Relaxed structures from a DFT study of AlH(N(CH3)2) adsorbed on Al/Ir-terminated IrAl(110)

They can include metastable forms and reference structures, such as a clean host or a free molecule. Learned potentials proposed many of the starting structures, and made any amorphous part.

A slab (Al33C2H7Ir32N), relaxed in rev-vdW-DF2 with the first 32 atoms held:
75
Lattice="10.4141 0 0 -3.4714 9.8185 0 0 0 25" pbc="T T F"
Ir 0.868 1.227 6
Al 3.471 1.227 6
Ir 6.075 1.227 6
Al 8.678 1.227 6
Al 0 3.682 6
Ir 2.603 3.682 6
Al 5.207 3.682 6
Ir 7.81 3.682 6
Ir -0.868 6.136 6
Al 1.736 6.136 6
Ir 4.339 6.136 6
Al 6.943 6.136 6
Al -1.736 8.591 6
Ir 0.868 8.591 6
Al 3.471 8.591 6
Ir 6.075 8.591 6
Al 0 0 8.126
Ir 2.603 0 8.126
Al 5.207 0 8.126
Ir 7.81 0 8.126
Ir -0.868 2.455 8.126
Al 1.736 2.455 8.126
Ir 4.339 2.455 8.126
Al 6.943 2.455 8.126
Al -1.736 4.909 8.126
Ir 0.868 4.909 8.126
Al 3.471 4.909 8.126
Ir 6.075 4.909 8.126
Ir -2.603 7.364 8.126
Al 0 7.364 8.126
Ir 2.603 7.364 8.126
Al 5.207 7.364 8.126
Ir 0.872 1.225 10.194
Ir 6.066 1.238 10.207
Ir 2.611 3.675 10.198
Ir 7.798 3.687 10.207
Ir -0.872 6.142 10.198
Ir 4.348 6.132 10.198
Ir 0.861 8.593 10.198
Ir 6.079 8.588 10.194
Al 3.469 1.224 10.267
Al 8.669 1.234 10.283
Al -0.002 3.684 10.257
Al 5.218 3.674 10.322
Al 1.733 6.139 10.271
Al 6.945 6.139 10.267
Al -1.737 8.592 10.28
Al 3.469 8.593 10.257
Ir 2.609 0.017 12.278
Ir -0.844 2.466 12.265
Ir 0.844 4.907 12.266
Ir 2.598 7.387 12.267
Ir 7.796 7.353 12.278
Ir 4.336 9.793 12.264
Ir 4.34 2.464 12.351
Al 3.426 4.942 12.437
Ir 6.066 4.906 12.35
Al 5.215 0.035 12.5
Al 10.411 0.002 12.484
Al 1.758 2.474 12.549
Al 8.649 4.891 12.499
Al 5.196 7.337 12.549
Al -0.004 7.366 12.504
Al 7.046 2.383 12.901
Al 5.214 3.676 14.433
N 6.769 2.584 14.888
H 5.607 0.82 15.161
H 8.029 4.281 15.152
H 7.325 0.655 15.62
C 6.459 1.34 15.624
H 8.773 2.725 15.616
C 7.833 3.304 15.619
H 4.468 4.2 15.748
H 6.191 1.571 16.669
H 7.526 3.481 16.664

A slab (Al33C2H7Ir32N), relaxed in rev-vdW-DF2 with the first 32 atoms held:
75
Lattice="10.4141 0 0 -3.4714 9.8185 0 0 0 25" pbc="T T F"
Ir 0.868 1.227 6
Al 3.471 1.227 6
Ir 6.075 1.227 6
Al 8.678 1.227 6
Al 0 3.682 6
Ir 2.603 3.682 6
Al 5.207 3.682 6
Ir 7.81 3.682 6
Ir -0.868 6.136 6
Al 1.736 6.136 6
Ir 4.339 6.136 6
Al 6.943 6.136 6
Al -1.736 8.591 6
Ir 0.868 8.591 6
Al 3.471 8.591 6
Ir 6.075 8.591 6
Al 0 0 8.126
Ir 2.603 0 8.126
Al 5.207 0 8.126
Ir 7.81 0 8.126
Ir -0.868 2.455 8.126
Al 1.736 2.455 8.126
Ir 4.339 2.455 8.126
Al 6.943 2.455 8.126
Al -1.736 4.909 8.126
Ir 0.868 4.909 8.126
Al 3.471 4.909 8.126
Ir 6.075 4.909 8.126
Ir -2.603 7.364 8.126
Al 0 7.364 8.126
Ir 2.603 7.364 8.126
Al 5.207 7.364 8.126
Ir 0.873 1.223 10.196
Ir 6.029 1.257 10.234
Ir 2.642 3.652 10.229
Ir 7.798 3.697 10.209
Ir -0.867 6.135 10.199
Ir 4.359 6.128 10.207
Ir 0.865 8.594 10.197
Ir 6.077 8.589 10.198
Al 3.458 1.204 10.288
Al 8.677 1.224 10.274
Al 0.002 3.68 10.262
Al 5.213 3.691 10.298
Al 1.735 6.135 10.275
Al 6.957 6.154 10.268
Al -1.739 8.583 10.267
Al 3.47 8.592 10.262
Ir -0.843 2.457 12.272
Ir 0.855 4.89 12.273
Ir -2.596 7.364 12.286
Ir 2.606 7.385 12.273
Ir -0.893 9.774 12.284
Ir 4.34 9.786 12.272
Al 7.025 2.41 12.428
Ir 6.074 4.905 12.354
Al 3.424 4.971 12.427
Al 1.719 2.439 12.486
Ir 4.339 2.406 12.473
Al 8.674 4.9 12.546
Al 0.012 7.337 12.532
Al 5.21 7.35 12.547
Al 1.738 9.789 12.518
Al 6.924 9.813 12.532
H 3.886 2.298 14.048
Al 5.349 3.768 14.334
N 5.407 3.686 16.107
H 6.581 5.439 16.228
H 4.275 1.913 16.313
C 4.798 2.656 16.933
C 6.128 4.683 16.887
H 5.561 2.122 17.531
H 6.939 4.217 17.479
H 4.064 3.09 17.638
H 5.455 5.204 17.592

A slab (Al33C2H7Ir32N), relaxed in rev-vdW-DF2 with the first 32 atoms held:
75
Lattice="10.4141 0 0 -3.4714 9.8185 0 0 0 25" pbc="T T F"
Ir 0.868 1.227 6
Al 3.471 1.227 6
Ir 6.075 1.227 6
Al 8.678 1.227 6
Al 0 3.682 6
Ir 2.603 3.682 6
Al 5.207 3.682 6
Ir 7.81 3.682 6
Ir -0.868 6.136 6
Al 1.736 6.136 6
Ir 4.339 6.136 6
Al 6.943 6.136 6
Al -1.736 8.591 6
Ir 0.868 8.591 6
Al 3.471 8.591 6
Ir 6.075 8.591 6
Al 0 0 8.126
Ir 2.603 0 8.126
Al 5.207 0 8.126
Ir 7.81 0 8.126
Ir -0.868 2.455 8.126
Al 1.736 2.455 8.126
Ir 4.339 2.455 8.126
Al 6.943 2.455 8.126
Al -1.736 4.909 8.126
Ir 0.868 4.909 8.126
Al 3.471 4.909 8.126
Ir 6.075 4.909 8.126
Ir -2.603 7.364 8.126
Al 0 7.364 8.126
Ir 2.603 7.364 8.126
Al 5.207 7.364 8.126
Ir 0.862 1.23 10.192
Ir 6.075 1.228 10.198
Ir 2.567 3.704 10.219
Ir 7.815 3.677 10.192
Ir -0.835 6.109 10.219
Ir 4.318 6.158 10.206
Ir 0.895 8.578 10.206
Ir 6.076 8.591 10.198
Al 3.472 1.225 10.262
Al 8.676 1.224 10.264
Al -0.008 3.671 10.322
Al 5.206 3.683 10.276
Al 1.73 6.128 10.32
Al 6.941 6.136 10.262
Al -1.735 8.591 10.276
Al 3.484 8.609 10.283
Ir 2.606 0.021 12.272
Ir 7.824 0.02 12.285
Ir 4.324 2.44 12.274
Ir 9.509 2.402 12.296
Ir 6.093 4.919 12.272
Ir 7.801 7.345 12.274
Al 3.536 4.899 12.414
Ir 2.594 7.35 12.383
Al -0.032 7.422 12.413
Al 1.71 2.428 12.454
Al 6.913 2.459 12.54
Ir 0.863 4.904 12.47
Al 8.662 4.876 12.454
Al 5.202 7.371 12.529
Al -3.457 9.792 12.539
Al 1.744 9.817 12.529
Al 2.11 6.676 14.611
N 0.995 5.091 14.698
H 2.665 3.783 14.979
H -0.804 6.213 14.981
H 1.071 3.042 15.296
H -0.955 4.462 15.298
C 1.663 3.97 15.395
C -0.285 5.335 15.396
H 2.42 7.127 16.116
H 1.765 4.203 16.471
H -0.1 5.511 16.472

A slab (Al33C2H7Ir32N), relaxed in rev-vdW-DF2 with the first 32 atoms held:
75
Lattice="10.4141 0 0 -3.4714 9.8185 0 0 0 25" pbc="T T F"
Ir 0.868 1.227 6
Al 3.471 1.227 6
Ir 6.075 1.227 6
Al 8.678 1.227 6
Al 0 3.682 6
Ir 2.603 3.682 6
Al 5.207 3.682 6
Ir 7.81 3.682 6
Ir -0.868 6.136 6
Al 1.736 6.136 6
Ir 4.339 6.136 6
Al 6.943 6.136 6
Al -1.736 8.591 6
Ir 0.868 8.591 6
Al 3.471 8.591 6
Ir 6.075 8.591 6
Al 0 0 8.126
Ir 2.603 0 8.126
Al 5.207 0 8.126
Ir 7.81 0 8.126
Ir -0.868 2.455 8.126
Al 1.736 2.455 8.126
Ir 4.339 2.455 8.126
Al 6.943 2.455 8.126
Al -1.736 4.909 8.126
Ir 0.868 4.909 8.126
Al 3.471 4.909 8.126
Ir 6.075 4.909 8.126
Ir -2.603 7.364 8.126
Al 0 7.364 8.126
Ir 2.603 7.364 8.126
Al 5.207 7.364 8.126
Ir 0.912 1.194 10.234
Ir 6.06 1.243 10.207
Ir 2.622 3.675 10.21
Ir 7.808 3.683 10.198
Ir -0.874 6.14 10.196
Ir 4.338 6.136 10.199
Ir 0.827 8.617 10.229
Ir 6.079 8.589 10.197
Al 3.478 1.236 10.297
Al 8.681 1.226 10.262
Al -0.002 3.679 10.274
Al 5.219 3.701 10.268
Al 1.734 6.137 10.262
Al 6.936 6.13 10.267
Al -1.752 8.57 10.288
Al 3.47 8.589 10.275
Ir 7.83 0.009 12.273
Ir 9.516 2.444 12.273
Ir 0.862 4.933 12.273
Ir 6.073 4.916 12.286
Ir 2.59 7.345 12.273
Ir 7.777 7.325 12.284
Al 1.668 2.517 12.431
Ir 4.336 2.452 12.354
Al 1.81 9.793 12.426
Al 6.929 2.452 12.547
Al 3.465 4.902 12.546
Al 8.68 4.889 12.532
Al -0.009 7.342 12.486
Al 5.178 7.366 12.532
Ir -0.913 9.801 12.474
Al 6.915 9.81 12.517
H -0.874 9.34 14.049
Al 3.518 1.38 14.334
N 3.466 1.378 16.109
H 4.739 3.061 16.227
H -1.297 9.537 16.321
C 2.721 0.445 16.939
C 4.193 2.371 16.888
H 3.504 2.971 17.513
H 1.983 0.975 17.571
H 4.927 1.892 17.563
H -0.077 9.7 17.612

A slab (Al33C2H7Ir32N), relaxed in rev-vdW-DF2 with the first 32 atoms held:
75
Lattice="10.4141 0 0 -3.4714 9.8185 0 0 0 25" pbc="T T F"
Ir 0.868 1.227 6
Al 3.471 1.227 6
Ir 6.075 1.227 6
Al 8.678 1.227 6
Al 0 3.682 6
Ir 2.603 3.682 6
Al 5.207 3.682 6
Ir 7.81 3.682 6
Ir -0.868 6.136 6
Al 1.736 6.136 6
Ir 4.339 6.136 6
Al 6.943 6.136 6
Al -1.736 8.591 6
Ir 0.868 8.591 6
Al 3.471 8.591 6
Ir 6.075 8.591 6
Al 0 0 8.126
Ir 2.603 0 8.126
Al 5.207 0 8.126
Ir 7.81 0 8.126
Ir -0.868 2.455 8.126
Al 1.736 2.455 8.126
Ir 4.339 2.455 8.126
Al 6.943 2.455 8.126
Al -1.736 4.909 8.126
Ir 0.868 4.909 8.126
Al 3.471 4.909 8.126
Ir 6.075 4.909 8.126
Ir -2.603 7.364 8.126
Al 0 7.364 8.126
Ir 2.603 7.364 8.126
Al 5.207 7.364 8.126
Ir 0.907 1.197 10.23
Ir 6.062 1.243 10.209
Ir 2.623 3.673 10.207
Ir 7.811 3.681 10.199
Ir -0.871 6.14 10.197
Ir 4.341 6.134 10.197
Ir 0.822 8.622 10.234
Ir 6.08 8.587 10.196
Al 3.477 1.236 10.297
Al 8.68 1.226 10.262
Al -0.001 3.68 10.275
Al 5.222 3.7 10.268
Al 1.734 6.138 10.262
Al 6.939 6.129 10.267
Al -1.75 8.569 10.288
Al 3.47 8.588 10.274
Ir 7.835 0.002 12.272
Ir 9.533 2.436 12.273
Ir 0.869 4.931 12.273
Ir 6.082 4.91 12.286
Ir 2.604 7.332 12.273
Ir 7.786 7.32 12.284
Al 1.688 2.516 12.427
Ir 4.338 2.451 12.352
Al 1.818 9.776 12.43
Al 6.938 2.446 12.546
Al -1.724 4.883 12.532
Al 3.474 4.896 12.547
Al 0.002 7.335 12.516
Al 5.188 7.359 12.531
Ir -0.869 9.772 12.476
Al 6.926 9.803 12.488
H -1.302 9.647 14.055
Al 3.605 1.324 14.333
N 3.647 1.28 16.108
H 4.803 3.048 16.192
H -0.944 9.323 16.35
C 4.353 2.303 16.866
C 3.042 0.266 16.954
H 5.165 1.861 17.475
H 2.301 0.71 17.646
H 3.67 2.836 17.555
H 0.334 9.57 17.569

A slab (Al33C2H7Ir32N), relaxed in rev-vdW-DF2 with the first 32 atoms held:
75
Lattice="10.4141 0 0 -3.4714 9.8185 0 0 0 25" pbc="T T F"
Ir 0.868 1.227 6
Al 3.471 1.227 6
Ir 6.075 1.227 6
Al 8.678 1.227 6
Al 0 3.682 6
Ir 2.603 3.682 6
Al 5.207 3.682 6
Ir 7.81 3.682 6
Ir -0.868 6.136 6
Al 1.736 6.136 6
Ir 4.339 6.136 6
Al 6.943 6.136 6
Al -1.736 8.591 6
Ir 0.868 8.591 6
Al 3.471 8.591 6
Ir 6.075 8.591 6
Al 0 0 8.126
Ir 2.603 0 8.126
Al 5.207 0 8.126
Ir 7.81 0 8.126
Ir -0.868 2.455 8.126
Al 1.736 2.455 8.126
Ir 4.339 2.455 8.126
Al 6.943 2.455 8.126
Al -1.736 4.909 8.126
Ir 0.868 4.909 8.126
Al 3.471 4.909 8.126
Ir 6.075 4.909 8.126
Ir -2.603 7.364 8.126
Al 0 7.364 8.126
Ir 2.603 7.364 8.126
Al 5.207 7.364 8.126
Ir 0.873 1.223 10.196
Ir 6.029 1.258 10.234
Ir 2.642 3.652 10.23
Ir 7.798 3.697 10.209
Ir -0.868 6.136 10.199
Ir 4.359 6.128 10.207
Ir 0.865 8.594 10.197
Ir 6.076 8.589 10.198
Al 3.457 1.204 10.288
Al 8.677 1.224 10.274
Al 0.001 3.68 10.262
Al 5.213 3.692 10.297
Al 1.734 6.135 10.275
Al 6.957 6.154 10.268
Al -1.739 8.583 10.267
Al 3.469 8.593 10.262
Ir -0.844 2.457 12.273
Ir 0.854 4.891 12.272
Ir -2.597 7.365 12.286
Ir 2.604 7.386 12.273
Ir -0.894 9.775 12.284
Ir 4.339 9.787 12.273
Al 7.023 2.413 12.432
Ir 6.073 4.905 12.353
Al 3.422 4.971 12.426
Al 1.717 2.44 12.487
Ir 4.336 2.407 12.474
Al 8.673 4.901 12.545
Al 0.011 7.338 12.532
Al 5.209 7.351 12.547
Al 1.737 9.789 12.515
Al 6.923 9.813 12.532
H 3.902 2.276 14.052
Al 5.328 3.781 14.334
N 5.335 3.746 16.11
H 6.509 5.5 16.212
H 4.183 1.988 16.338
C 4.694 2.747 16.948
C 6.035 4.765 16.88
H 6.825 4.317 17.511
H 5.341 5.31 17.547
H 5.434 2.226 17.586
H 3.943 3.208 17.617

A slab (Al33C2H7Ir32N), relaxed in rev-vdW-DF2 with the first 32 atoms held:
75
Lattice="10.4141 0 0 -3.4714 9.8185 0 0 0 25" pbc="T T F"
Ir 0.868 1.227 6
Al 3.471 1.227 6
Ir 6.075 1.227 6
Al 8.678 1.227 6
Al 0 3.682 6
Ir 2.603 3.682 6
Al 5.207 3.682 6
Ir 7.81 3.682 6
Ir -0.868 6.136 6
Al 1.736 6.136 6
Ir 4.339 6.136 6
Al 6.943 6.136 6
Al -1.736 8.591 6
Ir 0.868 8.591 6
Al 3.471 8.591 6
Ir 6.075 8.591 6
Al 0 0 8.126
Ir 2.603 0 8.126
Al 5.207 0 8.126
Ir 7.81 0 8.126
Ir -0.868 2.455 8.126
Al 1.736 2.455 8.126
Ir 4.339 2.455 8.126
Al 6.943 2.455 8.126
Al -1.736 4.909 8.126
Ir 0.868 4.909 8.126
Al 3.471 4.909 8.126
Ir 6.075 4.909 8.126
Ir -2.603 7.364 8.126
Al 0 7.364 8.126
Ir 2.603 7.364 8.126
Al 5.207 7.364 8.126
Ir 0.873 1.223 10.196
Ir 6.029 1.258 10.234
Ir 2.642 3.652 10.229
Ir 7.798 3.697 10.21
Ir -0.868 6.135 10.199
Ir 4.359 6.128 10.207
Ir 0.865 8.594 10.197
Ir 6.077 8.589 10.198
Al 3.457 1.205 10.288
Al 8.677 1.224 10.274
Al 0.001 3.68 10.262
Al 5.213 3.691 10.297
Al 1.734 6.135 10.275
Al 6.957 6.154 10.268
Al -1.739 8.583 10.267
Al 3.469 8.593 10.262
Ir -0.844 2.457 12.273
Ir 0.854 4.89 12.273
Ir -2.597 7.365 12.286
Ir 2.605 7.386 12.273
Ir -0.893 9.774 12.284
Ir 4.34 9.787 12.273
Al 7.023 2.412 12.432
Ir 6.073 4.905 12.354
Al 3.423 4.971 12.425
Al 1.718 2.44 12.486
Ir 4.338 2.406 12.474
Al 8.674 4.901 12.546
Al 0.011 7.337 12.532
Al 5.209 7.35 12.547
Al 1.738 9.789 12.518
Al 6.923 9.813 12.531
H 3.88 2.288 14.045
Al 5.328 3.781 14.334
N 5.313 3.749 16.11
H 6.467 5.516 16.231
H 4.178 1.978 16.32
C 4.669 2.744 16.939
C 5.987 4.777 16.891
H 6.771 4.339 17.538
H 5.275 5.315 17.545
H 5.403 2.233 17.591
H 3.9 3.197 17.593
